Relaxed structures: I41/amd YVO4(110) on R-3m B6P(0001)

1 cell of YVO4(110) on 1 of B6P(0001), with [1-11] along [11-20]; the film is strained by +3.0% and −5.0% in the plane and −0.2% along its normal. The learned potential PET-MAD placed the film on the substrate, for up to three pairs of terminations. DFT then relaxed up to 6 Å on each side of the interface, with the rest of the substrate held and the rest of the film rigid, and the same atoms of each slab alone.

The interface (60 B, 32 O, 10 P, 8 V and 8 Y atoms), relaxed in r2SCAN+rVV10:
118
Lattice="5.9723 0 0 -2.9861 5.1722 0 0 0 53.76" pbc="T T F"
B 0 0.937 7.418
B -2.175 4.709 7.41
B 2.179 4.708 7.414
P 2.985 1.721 7.57
B 1.473 0.852 8.312
B 4.499 0.851 8.314
B 2.989 3.469 8.307
B -0.001 1.648 8.974
B -1.56 4.348 8.967
B 1.56 4.348 8.969
P 0 3.45 9.519
B 0.932 0.535 10.007
B 5.039 0.537 10.008
B 2.987 4.093 10.004
B 2.04 1.177 11.171
B 3.93 1.177 11.171
B 2.985 2.813 11.169
P 0 3.447 11.746
B 2.986 0.114 12.218
B 1.591 2.529 12.218
B 4.381 2.529 12.218
B 1.591 0.919 12.89
B 4.381 0.919 12.89
B 2.986 3.335 12.89
P 0 0 13.404
B 2.986 0.641 13.942
B 2.049 2.265 13.942
B 3.924 2.265 13.942
B -0.938 2.907 15.104
B 0.938 2.907 15.104
B 0 4.531 15.104
P 0 0 15.642
B 0 1.837 16.155
B -1.395 4.253 16.155
B 1.395 4.253 16.155
B -1.395 2.643 16.828
B 1.395 2.643 16.828
B 0 5.059 16.828
P 2.986 1.724 17.342
B 0 2.365 17.88
B -0.937 3.989 17.88
B 0.937 3.989 17.88
B 0 1.083 19.042
B -2.049 4.631 19.042
B 2.049 4.631 19.042
P 2.986 1.724 19.58
B 1.395 0.805 20.093
B 4.577 0.805 20.093
B 2.986 3.562 20.093
B 0 1.611 20.766
B -1.591 4.367 20.766
B 1.591 4.367 20.766
P -0.002 3.448 21.272
B 0.944 0.54 21.815
B 5.038 0.544 21.823
B 2.986 4.09 21.817
B 2.061 1.183 22.971
B 3.934 1.189 22.994
B 2.975 2.805 22.98
P -0.01 3.46 23.513
B 1.566 2.529 24.012
B 4.372 2.551 24.035
B 3.008 0.115 24.051
B 1.579 0.884 24.657
B 4.407 0.923 24.728
B 2.945 3.382 24.677
P 0.004 0.012 25.303
B 2.993 0.685 25.739
B 2.099 2.187 25.682
B 3.83 2.256 25.709
O -1.486 2.93 26.833
O 1.386 2.407 26.916
Y 1.429 0.05 27.798
V -0.077 2.63 27.81
O -0.314 1.228 28.721
O 0.072 3.955 28.834
O 3.129 3.985 29.313
O 2.636 1.236 29.35
Y 4.396 0.036 30.309
V 2.901 2.622 30.29
O 4.273 2.213 31.205
O 1.561 3.049 31.241
O 0.063 0.447 31.877
O -0.219 4.81 31.892
V 1.41 0.04 32.828
Y -0.083 2.625 32.802
O 1.626 1.409 33.8
O -1.792 3.843 33.801
O 4.612 1.407 34.321
O 1.194 3.842 34.321
V 4.394 0.039 35.294
Y 2.905 2.627 35.321
O 3.049 0.43 36.249
O 2.753 4.82 36.252
O 1.263 2.235 36.886
O -1.427 3.015 36.884
Y 1.41 0.039 37.816
V -0.083 2.626 37.841
O -0.299 1.257 38.815
O 0.133 3.994 38.814
O 2.687 1.256 39.334
O 3.119 3.993 39.334
Y 4.398 0.041 40.334
V 2.901 2.625 40.308
O 4.242 2.206 41.261
O 1.559 3.043 41.258
O 0.073 0.48 41.888
O -0.236 4.768 41.891
V 1.411 0.039 42.816
Y -0.083 2.624 42.879
O 1.72 1.428 43.74
O -1.885 3.823 43.742
O 4.8 1.425 44.529
O 1.009 3.827 44.526
Y 2.904 2.623 45.211
V 4.397 0.038 45.505
O 3.126 0.724 46.374
O 2.679 4.521 46.378

The strained slab of I41/amd YVO4(110) alone (32 O, 8 V and 8 Y atoms), relaxed in r2SCAN+rVV10:
48
Lattice="5.9723 0 0 -2.9861 5.1722 0 0 0 33.6" pbc="T T F"
O 1.181 1.946 6.994
O -1.348 3.321 6.995
V -0.083 2.634 7.873
Y 1.41 0.047 8.144
O -0.488 1.254 8.851
O 0.321 4.013 8.851
O 2.591 1.244 9.623
O 3.213 4.024 9.623
Y 4.396 0.048 10.495
V 2.902 2.634 10.548
O 4.239 2.196 11.481
O 1.566 3.073 11.481
O 0.067 0.463 12.107
O -0.234 4.806 12.107
Y -0.084 2.635 13.034
V 1.41 0.05 13.059
O 1.626 1.418 14.032
O -1.793 3.853 14.033
O 4.611 1.417 14.552
O 1.193 3.851 14.553
V 4.394 0.048 15.526
Y 2.904 2.637 15.553
O 3.049 0.44 16.48
O 2.752 4.83 16.483
O 1.262 2.244 17.117
O -1.428 3.025 17.115
Y 1.409 0.049 18.047
V -0.084 2.636 18.073
O -0.299 1.267 19.046
O 0.133 4.004 19.045
O 2.687 1.265 19.566
O 3.118 4.003 19.565
V 2.901 2.634 20.539
Y 4.397 0.051 20.566
O 4.242 2.216 21.493
O 1.559 3.053 21.489
O 0.073 0.49 22.12
O -0.237 4.778 22.122
V 1.41 0.049 23.048
Y -0.084 2.634 23.11
O 1.719 1.438 23.971
O -1.885 3.833 23.973
O 4.799 1.434 24.761
O 1.009 3.836 24.757
Y 2.903 2.633 25.443
V 4.397 0.048 25.737
O 3.126 0.734 26.606
O 2.678 4.53 26.609
